Relaxed structures from a DFT study of aniline adsorbed on β-Si3N4(0001) with 6.0 OH and 6.0 NH per nm²

They can include metastable forms and reference structures, such as a clean host or a free molecule. Learned potentials proposed many of the starting structures, and made any amorphous part.

A slab (C6H43N61O9Si45), relaxed in r2SCAN+rVV10 with the first 60 atoms held:
164
Lattice="13.1581 0 0 -6.5791 11.3953 0 0 0 29" pbc="T T F"
H 10.907 0.976 5
H 6.859 1.361 5
H 1.971 1.461 5
H 4.328 4.775 5
H 0.28 5.159 5
H 8.55 5.26 5
H -2.251 8.573 5
H 6.859 8.957 5
H 1.971 9.058 5
H 4.546 1.866 5.36
H -0.657 2.727 5.36
H 9.268 3.005 5.359
H -2.033 5.664 5.36
H 5.922 6.525 5.36
H 2.689 6.803 5.359
H 4.546 9.463 5.36
H -0.657 10.323 5.36
H -3.89 10.602 5.359
N 8.772 0 6.197
Si 10.487 0.212 6.197
Si 7.731 1.379 6.197
Si 1.52 2.207 6.197
N -0.203 2.392 6.197
N 4.609 2.426 6.197
N 8.752 2.779 6.197
N 2.193 3.798 6.197
Si 3.908 4.011 6.197
Si 1.152 5.177 6.197
Si 8.099 6.006 6.197
N -1.97 6.225 6.197
N 6.376 6.191 6.197
N 2.173 6.577 6.197
N -4.386 7.597 6.197
Si -2.672 7.809 6.197
Si 7.731 8.975 6.197
Si 1.52 9.804 6.197
N -0.203 9.989 6.197
N 4.609 10.023 6.197
N -4.406 10.375 6.197
N 4.386 0 7.649
N 10.985 1.02 7.649
N 1.97 1.372 7.649
N 6.782 1.406 7.649
Si 5.059 1.591 7.649
Si -1.152 2.42 7.649
Si 9.251 3.586 7.649
N -2.193 3.799 7.649
N 4.406 4.818 7.649
N 0.203 5.205 7.649
N 8.549 5.171 7.649
Si -1.52 5.389 7.649
Si 5.427 6.218 7.649
Si 2.672 7.384 7.649
N 4.386 7.597 7.649
N -2.173 8.617 7.649
N 1.97 8.969 7.649
N 6.782 9.003 7.649
Si 5.059 9.188 7.649
Si -1.152 10.017 7.649
Si -3.908 11.183 7.649
N 8.772 0.001 9.121
Si 10.493 0.196 9.098
Si 7.74 1.392 9.098
Si 1.502 2.207 9.097
N -0.223 2.394 9.101
N 4.613 2.411 9.1
N 8.766 2.793 9.101
N 2.188 3.796 9.118
Si 3.908 3.998 9.097
Si 1.158 5.188 9.098
Si 8.088 6.009 9.098
N -1.962 6.209 9.1
N 6.361 6.192 9.101
N 2.181 6.589 9.098
N -4.385 7.601 9.121
Si -2.665 7.796 9.099
Si 7.738 8.989 9.1
Si 1.504 9.806 9.098
N -0.221 9.995 9.1
N 4.613 10.003 9.102
N -4.393 10.388 9.097
N 1.939 1.371 10.548
N 4.393 4.799 10.547
N 8.561 5.192 10.544
N 10.995 0.989 10.552
N 6.8 1.433 10.55
Si 5.079 1.591 10.563
Si -1.166 2.399 10.564
Si 9.249 3.611 10.561
N 0.219 5.225 10.55
Si -1.502 5.385 10.563
Si 5.417 6.198 10.567
Si 2.663 7.401 10.56
N -2.159 8.591 10.551
N 1.939 8.973 10.55
N 6.798 9.025 10.553
Si 5.076 9.173 10.565
Si -1.165 10.004 10.562
Si -3.911 11.198 10.559
N 4.388 0.003 10.659
N -2.188 3.795 10.664
N 4.38 7.591 10.651
N 6.435 6.191 11.926
Si 10.468 0.216 12.019
Si 7.733 1.366 12.016
Si 1.529 2.207 12.014
N -0.174 2.407 11.974
N 4.56 2.445 11.971
N 8.76 2.74 11.968
Si 3.881 4.021 12.003
Si 1.149 5.156 12.016
Si 8.112 6.016 12.014
N -2.008 6.242 11.973
N 2.173 6.533 11.97
Si -2.684 7.82 12.02
Si 7.728 8.95 12.02
Si 1.533 9.817 12.015
N -0.17 10.023 11.97
N 4.564 10.031 11.974
N -4.388 10.319 11.957
N 8.77 0.002 12.147
N 2.18 3.788 12.144
N -4.381 7.597 12.165
H 4.085 1.818 12.62
H 9.531 2.648 12.63
H -0.475 3.126 12.632
H -2.478 5.62 12.63
H 2.951 6.447 12.625
H 4.097 9.406 12.632
H -3.62 10.231 12.621
H -0.473 10.74 12.629
H 5.937 6.281 12.806
H 1.875 0.426 13.24
H 11.845 1.393 13.244
H 6.024 1.98 13.231
H 8.423 4.236 13.238
O 4.384 4.951 13.237
H -0.558 5.758 13.243
H 1.894 8.028 13.222
H -1.304 9.002 13.241
H 6.012 9.611 13.195
O 10.929 1.08 13.324
O 6.748 1.338 13.318
O 2.058 1.377 13.318
O 0.17 5.119 13.324
O 8.621 5.183 13.33
O -2.218 8.685 13.325
O 2.053 8.983 13.319
O 6.772 9.019 13.341
H 4.023 4.815 14.128
H 6.997 7.779 14.95
H 4.671 8.333 15.19
H 7.633 6.276 15.381
N 6.91 6.961 15.537
C 4.518 7.305 15.499
H 2.391 7.479 15.514
C 5.636 6.481 15.72
C 3.233 6.818 15.681
C 3.017 5.5 16.084
H 2.012 5.121 16.217
C 5.415 5.168 16.167
C 4.124 4.689 16.341
H 6.266 4.524 16.36
H 3.979 3.669 16.678

A slab (C6H43N61O9Si45), relaxed in r2SCAN+rVV10 with the first 60 atoms held:
164
Lattice="13.1581 0 0 -6.5791 11.3953 0 0 0 29" pbc="T T F"
H 10.907 0.976 5
H 6.859 1.361 5
H 1.971 1.461 5
H 4.328 4.775 5
H 0.28 5.159 5
H 8.55 5.26 5
H -2.251 8.573 5
H 6.859 8.957 5
H 1.971 9.058 5
H 4.546 1.866 5.36
H -0.657 2.727 5.36
H 9.268 3.005 5.359
H -2.033 5.664 5.36
H 5.922 6.525 5.36
H 2.689 6.803 5.359
H 4.546 9.463 5.36
H -0.657 10.323 5.36
H -3.89 10.602 5.359
N 8.772 0 6.197
Si 10.487 0.212 6.197
Si 7.731 1.379 6.197
Si 1.52 2.207 6.197
N -0.203 2.392 6.197
N 4.609 2.426 6.197
N 8.752 2.779 6.197
N 2.193 3.798 6.197
Si 3.908 4.011 6.197
Si 1.152 5.177 6.197
Si 8.099 6.006 6.197
N -1.97 6.225 6.197
N 6.376 6.191 6.197
N 2.173 6.577 6.197
N -4.386 7.597 6.197
Si -2.672 7.809 6.197
Si 7.731 8.975 6.197
Si 1.52 9.804 6.197
N -0.203 9.989 6.197
N 4.609 10.023 6.197
N -4.406 10.375 6.197
N 4.386 0 7.649
N 10.985 1.02 7.649
N 1.97 1.372 7.649
N 6.782 1.406 7.649
Si 5.059 1.591 7.649
Si -1.152 2.42 7.649
Si 9.251 3.586 7.649
N -2.193 3.799 7.649
N 4.406 4.818 7.649
N 0.203 5.205 7.649
N 8.549 5.171 7.649
Si -1.52 5.389 7.649
Si 5.427 6.218 7.649
Si 2.672 7.384 7.649
N 4.386 7.597 7.649
N -2.173 8.617 7.649
N 1.97 8.969 7.649
N 6.782 9.003 7.649
Si 5.059 9.188 7.649
Si -1.152 10.017 7.649
Si -3.908 11.183 7.649
Si 10.487 0.202 9.098
Si 7.737 1.389 9.096
Si 1.514 2.213 9.099
N -0.216 2.39 9.101
N 4.618 2.412 9.099
N 8.763 2.789 9.097
N 2.195 3.804 9.112
Si 3.914 3.998 9.097
Si 1.159 5.189 9.1
Si 8.085 6.008 9.098
N -1.967 6.202 9.102
N 6.359 6.199 9.098
N 2.186 6.59 9.099
N -4.385 7.597 9.123
Si -2.663 7.792 9.1
Si 7.741 8.987 9.095
Si 1.501 9.803 9.098
N -0.224 9.99 9.103
N 4.612 10.009 9.102
N -4.397 10.39 9.099
N 2.189 11.392 9.12
N 1.992 1.399 10.541
N 6.796 1.422 10.547
N 4.424 4.796 10.546
N 8.521 5.17 10.548
N 6.793 9.009 10.542
N 10.973 1.004 10.55
Si 5.074 1.585 10.561
Si -1.15 2.397 10.572
Si 9.249 3.6 10.558
N 0.219 5.226 10.552
Si -1.5 5.377 10.568
Si 5.415 6.208 10.56
Si 2.662 7.396 10.565
N -2.162 8.585 10.554
N 1.94 8.969 10.55
Si 5.077 9.187 10.564
Si -1.172 9.998 10.565
Si -3.917 11.207 10.562
N 10.967 3.789 10.662
N 4.383 7.601 10.668
N -2.193 11.393 10.664
N -0.13 2.366 11.934
N -4.425 10.324 11.935
Si 10.462 0.23 12.005
Si 7.726 1.355 12.01
Si 1.552 2.209 12.02
N 4.582 2.446 11.974
N 8.751 2.731 11.965
Si 3.897 4.023 12.012
Si 1.145 5.141 12.023
Si 8.115 6.007 12.015
N -2.015 6.239 11.97
N 6.412 6.218 11.968
N 2.176 6.527 11.969
Si -2.692 7.818 12.023
Si 7.736 8.951 11.999
Si 1.526 9.804 12.014
N -0.177 10.006 11.977
N 4.571 10.049 11.983
N 2.207 3.801 12.125
N 2.183 11.383 12.146
N 8.769 7.588 12.157
H 4.099 1.827 12.626
H 9.535 2.63 12.609
H -2.463 5.614 12.639
H 2.953 6.422 12.621
H 6.112 6.941 12.621
H 4.074 9.422 12.618
H -0.478 10.729 12.63
H -3.774 10.409 12.709
H -0.612 2.572 12.801
O 10.927 1.195 13.242
H 6.013 1.955 13.216
H 8.45 4.213 13.207
H 5.278 5.209 13.216
H 1.887 8.016 13.213
H -1.316 8.992 13.243
H 6.012 9.556 13.177
O 6.75 1.326 13.32
O 2.128 1.454 13.343
O 4.364 4.891 13.316
O 0.195 5.146 13.347
O 8.622 5.164 13.32
H -0.541 5.771 13.256
O -2.228 8.668 13.338
O 6.738 8.915 13.303
O 2.056 8.97 13.318
H 1.687 0.673 13.738
H 10.699 0.919 14.142
H -5.354 9.983 15.094
N -5.38 10.986 15.225
H 5.536 9.561 15.505
C 13.11 0.065 15.663
C 5.42 10.616 15.725
H -4.602 11.311 15.782
H 0.655 2.083 15.905
C -0.2 1.42 15.977
H 3.321 10.457 16.119
C 4.175 11.123 16.084
C 11.717 1.914 16.348
C 10.604 1.077 16.398
H -1.543 2.967 16.583
H 9.635 1.468 16.68

A slab (C6H43N61O9Si45), relaxed in r2SCAN+rVV10 with the first 60 atoms held:
164
Lattice="13.1581 0 0 -6.5791 11.3953 0 0 0 29" pbc="T T F"
H 10.907 0.976 5
H 6.859 1.361 5
H 1.971 1.461 5
H 4.328 4.775 5
H 0.28 5.159 5
H 8.55 5.26 5
H -2.251 8.573 5
H 6.859 8.957 5
H 1.971 9.058 5
H 4.546 1.866 5.36
H -0.657 2.727 5.36
H 9.268 3.005 5.359
H -2.033 5.664 5.36
H 5.922 6.525 5.36
H 2.689 6.803 5.359
H 4.546 9.463 5.36
H -0.657 10.323 5.36
H -3.89 10.602 5.359
N 8.772 0 6.197
Si 10.487 0.212 6.197
Si 7.731 1.379 6.197
Si 1.52 2.207 6.197
N -0.203 2.392 6.197
N 4.609 2.426 6.197
N 8.752 2.779 6.197
N 2.193 3.798 6.197
Si 3.908 4.011 6.197
Si 1.152 5.177 6.197
Si 8.099 6.006 6.197
N -1.97 6.225 6.197
N 6.376 6.191 6.197
N 2.173 6.577 6.197
N -4.386 7.597 6.197
Si -2.672 7.809 6.197
Si 7.731 8.975 6.197
Si 1.52 9.804 6.197
N -0.203 9.989 6.197
N 4.609 10.023 6.197
N -4.406 10.375 6.197
N 4.386 0 7.649
N 10.985 1.02 7.649
N 1.97 1.372 7.649
N 6.782 1.406 7.649
Si 5.059 1.591 7.649
Si -1.152 2.42 7.649
Si 9.251 3.586 7.649
N -2.193 3.799 7.649
N 4.406 4.818 7.649
N 0.203 5.205 7.649
N 8.549 5.171 7.649
Si -1.52 5.389 7.649
Si 5.427 6.218 7.649
Si 2.672 7.384 7.649
N 4.386 7.597 7.649
N -2.173 8.617 7.649
N 1.97 8.969 7.649
N 6.782 9.003 7.649
Si 5.059 9.188 7.649
Si -1.152 10.017 7.649
Si -3.908 11.183 7.649
N 8.767 0 9.118
Si 10.487 0.202 9.097
Si 7.737 1.391 9.098
Si 1.505 2.209 9.099
N -0.221 2.395 9.099
N 4.609 2.408 9.098
N 8.759 2.794 9.099
N 2.193 3.799 9.12
Si 3.913 3.997 9.097
Si 1.163 5.193 9.098
Si 8.086 6.007 9.097
N -1.964 6.207 9.098
N 6.362 6.192 9.096
N 2.189 6.592 9.102
N -4.381 7.595 9.121
Si -2.662 7.795 9.098
Si 7.74 8.983 9.1
Si 1.504 9.805 9.101
N -0.222 9.996 9.099
N 4.617 10.011 9.1
N -4.396 10.389 9.105
N 10.96 1.02 10.539
N 6.793 1.434 10.549
N 4.42 4.792 10.548
N 0.222 5.23 10.548
N 8.526 5.176 10.55
N 1.943 1.379 10.554
Si 5.072 1.586 10.56
Si -1.173 2.402 10.557
Si 9.244 3.603 10.561
Si -1.498 5.38 10.556
Si 5.418 6.205 10.557
Si 2.674 7.411 10.566
N -2.154 8.589 10.55
N 1.943 8.975 10.554
N 6.806 8.998 10.553
Si 5.082 9.193 10.568
Si -1.163 10.006 10.561
Si -3.922 11.198 10.574
N 4.38 -0.001 10.665
N 10.964 3.798 10.655
N 4.394 7.597 10.655
N 4.58 10.084 11.923
Si 10.465 0.227 12.012
Si 7.725 1.366 12.017
Si 1.526 2.229 12.011
N -0.174 2.421 11.963
N 4.558 2.441 11.969
N 8.752 2.744 11.975
Si 3.889 4.024 12.013
Si 1.153 5.168 12.015
Si 8.123 6.017 12.015
N -2.014 6.224 11.962
N 6.417 6.213 11.966
N 2.183 6.538 11.97
Si -2.669 7.808 12.014
Si 7.731 8.95 12.014
Si 1.553 9.816 12.029
N -0.162 10.028 11.965
N -4.413 10.331 11.983
N 2.191 3.807 12.143
N 8.764 0.013 12.15
N -4.366 7.596 12.159
H 4.075 1.818 12.616
H 9.53 2.635 12.626
H -0.491 3.123 12.63
H -2.487 5.602 12.616
H 2.947 6.46 12.641
H 6.11 6.945 12.607
H -0.462 10.759 12.611
H -3.685 10.311 12.7
H 4.694 9.588 12.8
H -1.232 8.995 13.114
H 5.993 1.97 13.194
H 8.454 4.234 13.234
H 5.274 5.21 13.21
H -0.565 5.762 13.224
O 6.656 8.874 13.247
H 1.875 0.479 13.316
O 10.92 1.09 13.324
O 6.728 1.343 13.314
O 2.048 1.432 13.338
H 11.85 1.359 13.265
O 4.364 4.884 13.317
O 0.171 5.134 13.319
O 8.634 5.186 13.327
H 1.837 8.037 13.262
O -2.121 8.633 13.311
O 2.003 8.988 13.354
H 7.019 8.73 14.135
H -2.379 10.268 15.107
N -3.232 10.801 15.068
H 3.458 0.374 15.327
H -3.5 8.193 15.455
C -4.351 10.164 15.589
C -4.378 8.769 15.722
H 1.089 0.581 15.809
C -5.5 10.897 15.917
C 7.632 8.132 16.181
H 7.634 7.053 16.278
C 6.518 10.249 16.367
C 6.492 8.864 16.505
H 5.637 10.833 16.606
H 5.598 8.363 16.854

A slab (C6H43N61O9Si45), relaxed in r2SCAN+rVV10 with the first 60 atoms held:
164
Lattice="13.1581 0 0 -6.5791 11.3953 0 0 0 29" pbc="T T F"
H 10.907 0.976 5
H 6.859 1.361 5
H 1.971 1.461 5
H 4.328 4.775 5
H 0.28 5.159 5
H 8.55 5.26 5
H -2.251 8.573 5
H 6.859 8.957 5
H 1.971 9.058 5
H 4.546 1.866 5.36
H -0.657 2.727 5.36
H 9.268 3.005 5.359
H -2.033 5.664 5.36
H 5.922 6.525 5.36
H 2.689 6.803 5.359
H 4.546 9.463 5.36
H -0.657 10.323 5.36
H -3.89 10.602 5.359
N 8.772 0 6.197
Si 10.487 0.212 6.197
Si 7.731 1.379 6.197
Si 1.52 2.207 6.197
N -0.203 2.392 6.197
N 4.609 2.426 6.197
N 8.752 2.779 6.197
N 2.193 3.798 6.197
Si 3.908 4.011 6.197
Si 1.152 5.177 6.197
Si 8.099 6.006 6.197
N -1.97 6.225 6.197
N 6.376 6.191 6.197
N 2.173 6.577 6.197
N -4.386 7.597 6.197
Si -2.672 7.809 6.197
Si 7.731 8.975 6.197
Si 1.52 9.804 6.197
N -0.203 9.989 6.197
N 4.609 10.023 6.197
N -4.406 10.375 6.197
N 4.386 0 7.649
N 10.985 1.02 7.649
N 1.97 1.372 7.649
N 6.782 1.406 7.649
Si 5.059 1.591 7.649
Si -1.152 2.42 7.649
Si 9.251 3.586 7.649
N -2.193 3.799 7.649
N 4.406 4.818 7.649
N 0.203 5.205 7.649
N 8.549 5.171 7.649
Si -1.52 5.389 7.649
Si 5.427 6.218 7.649
Si 2.672 7.384 7.649
N 4.386 7.597 7.649
N -2.173 8.617 7.649
N 1.97 8.969 7.649
N 6.782 9.003 7.649
Si 5.059 9.188 7.649
Si -1.152 10.017 7.649
Si -3.908 11.183 7.649
Si 10.487 0.2 9.096
Si 7.737 1.389 9.098
Si 1.509 2.211 9.098
N -0.218 2.394 9.101
N 4.617 2.41 9.1
N 8.759 2.791 9.097
N 2.194 3.802 9.121
Si 3.914 3.997 9.099
Si 1.159 5.19 9.101
Si 8.083 6.008 9.098
N -1.966 6.204 9.102
N 6.358 6.197 9.1
N 2.187 6.589 9.097
N -4.387 7.597 9.121
Si -2.665 7.792 9.098
Si 7.74 8.989 9.098
Si 1.502 9.803 9.098
N -0.223 9.99 9.101
N 4.613 10.008 9.1
N -4.393 10.389 9.101
N 2.188 11.392 9.117
N 10.972 1.001 10.547
N 1.982 1.392 10.543
N 1.939 8.967 10.548
N 6.797 1.426 10.55
Si 5.077 1.586 10.563
Si -1.162 2.399 10.567
Si 9.241 3.602 10.56
N 4.42 4.792 10.552
N 0.218 5.226 10.554
N 8.518 5.174 10.551
Si -1.503 5.374 10.565
Si 5.414 6.205 10.563
Si 2.667 7.399 10.56
N -2.164 8.585 10.552
N 6.799 9.029 10.55
Si 5.079 9.187 10.563
Si -1.166 9.996 10.564
Si -3.909 11.207 10.561
N 10.958 3.792 10.652
N 4.387 7.6 10.66
N -2.189 11.392 10.664
N -0.143 2.392 11.925
Si 10.459 0.222 12.001
Si 7.727 1.358 12.016
Si 1.534 2.217 12.013
N 4.572 2.443 11.973
N 8.751 2.735 11.97
Si 3.895 4.021 12.021
Si 1.148 5.15 12.021
Si 8.113 6.017 12.016
N -2.015 6.232 11.975
N 6.41 6.223 11.971
N 2.189 6.52 11.958
Si -2.69 7.812 12.019
Si 7.732 8.962 12.016
Si 1.528 9.803 12.014
N -0.175 10.004 11.975
N 4.559 10.041 11.971
N -4.398 10.335 11.968
N 8.77 7.598 12.148
N 2.18 11.384 12.142
N 2.198 3.798 12.165
H 4.101 1.821 12.63
H 9.528 2.649 12.627
H -2.483 5.607 12.632
H 2.957 6.432 12.622
H 6.106 6.94 12.629
H 4.083 9.414 12.62
H -3.626 10.243 12.629
H -0.475 10.724 12.632
H -0.64 2.486 12.805
H 1.848 0.435 13.234
O 10.96 1.156 13.233
H 6.021 1.958 13.243
H 8.471 4.229 13.225
H 5.275 5.202 13.242
H -0.567 5.805 13.202
H 1.875 8.023 13.24
H -1.314 8.991 13.244
H 6.022 9.574 13.227
O 6.748 1.32 13.324
O 2.044 1.383 13.328
O 4.36 4.886 13.325
O 0.193 5.212 13.344
O 8.633 5.183 13.32
O -2.23 8.677 13.324
O 6.747 8.934 13.318
O 2.058 8.974 13.318
H 10.616 1.002 14.128
H 0.384 3.939 14.941
H -1.939 4.496 15.216
H 1.022 2.431 15.355
N 0.3 3.114 15.519
C 11.067 3.464 15.516
H 8.941 3.642 15.551
C -0.972 2.636 15.716
C 9.783 2.977 15.705
C 9.568 1.656 16.095
H 8.563 1.276 16.23
C 11.966 1.319 16.151
H -0.341 0.669 16.326
C 10.675 0.84 16.332
H 3.952 11.211 16.656
